Relaxed crystal structures

Ra2PbTiO6 (Fm-3m), relaxed in r2SCANh:
{"group": "Fm-3m", "cell": {"a": 8.335}, "sites": [["Ra", "8c", 0.25, 0.25, 0.25], ["Ti", "4a", 0, 0, 0], ["Pb", "4b", 0.5, 0.5, 0.5], ["O", "24e", 0.2381, 0, 0]]}

Ba2ZrTiO6 (Amm2), relaxed in r2SCANh:
{"group": "Amm2", "cell": {"a": 8.091, "b": 5.86, "c": 5.899}, "sites": [["Ba", "4c", 0.2419, 0, 0.51], ["Ti", "2a", 0, 0, 0.0345], ["Zr", "2b", 0.5, 0, 0.0017], ["O", "4c", 0.2384, 0, 0.9887], ["O", "4d", 0, 0.238, 0.2358], ["O", "4e", 0.5, 0.2497, 0.2487]]}

Ba2ZrTiO6 (P4/mmm), relaxed in r2SCANh:
{"group": "P4/mmm", "cell": {"a": 4.108, "c": 8.143}, "sites": [["Ba", "2h", 0.5, 0.5, 0.2391], ["Ti", "1a", 0, 0, 0], ["Zr", "1b", 0, 0, 0.5], ["O", "2g", 0, 0, 0.2375], ["O", "2f", 0, 0.5, 0], ["O", "2e", 0, 0.5, 0.5]]}

Ra2ThTiO6 (Amm2), relaxed in r2SCANh:
{"group": "Amm2", "cell": {"a": 8.31, "b": 6.343, "c": 6.468}, "sites": [["Ra", "4c", 0.2283, 0, 0.52], ["Ti", "2a", 0, 0, 0.0461], ["Th", "2b", 0.5, 0, -0.0057], ["O", "4c", 0.2186, 0, 0.9597], ["O", "4d", 0, 0.2214, 0.2199], ["O", "4e", 0.5, 0.2555, 0.2363]]}

Ra2ZrTiO6 (Pmm2), relaxed in r2SCANh:
{"group": "Pmm2", "cell": {"a": 8.196, "b": 4.146, "c": 4.246}, "sites": [["Ra", "2f", 0.2422, 0.5, 0.515], ["Ti", "1a", 0, 0, 0.0449], ["Zr", "1c", 0.5, 0, 0.0088], ["O", "2e", 0.2385, 0, 0.9955], ["O", "1a", 0, 0, 0.4648], ["O", "1b", 0, 0.5, 1.0018], ["O", "1c", 0.5, 0, 0.5041], ["O", "1d", 0.5, 0.5, 1.0057]]}

Ra2ZrTiO6 (P4mm), relaxed in r2SCANh:
{"group": "P4mm", "cell": {"a": 5.81, "c": 4.264}, "sites": [["Ra", "2c", 0.5, 0, 0.515], ["Ti", "1a", 0, 0, 0.0487], ["Zr", "1b", 0.5, 0.5, 0.0086], ["O", "4d", 0.242, 0.242, 0.999], ["O", "1a", 0, 0, 0.465], ["O", "1b", 0.5, 0.5, 0.5028]]}

Ra2ZrTiO6 (R3m), relaxed in r2SCANh:
{"group": "R3m", "cell": {"a": 5.848, "c": 14.332}, "sites": [["Ra", "3a", 0, 0, 0.252], ["Ra", "3a", 0, 0, 0.752], ["Ti", "3a", 0, 0, 0.0045], ["Zr", "3a", 0, 0, 0.504], ["O", "9b", 0.1605, 0.8395, 0.0799], ["O", "9b", 0.837, 0.163, 0.9181]]}
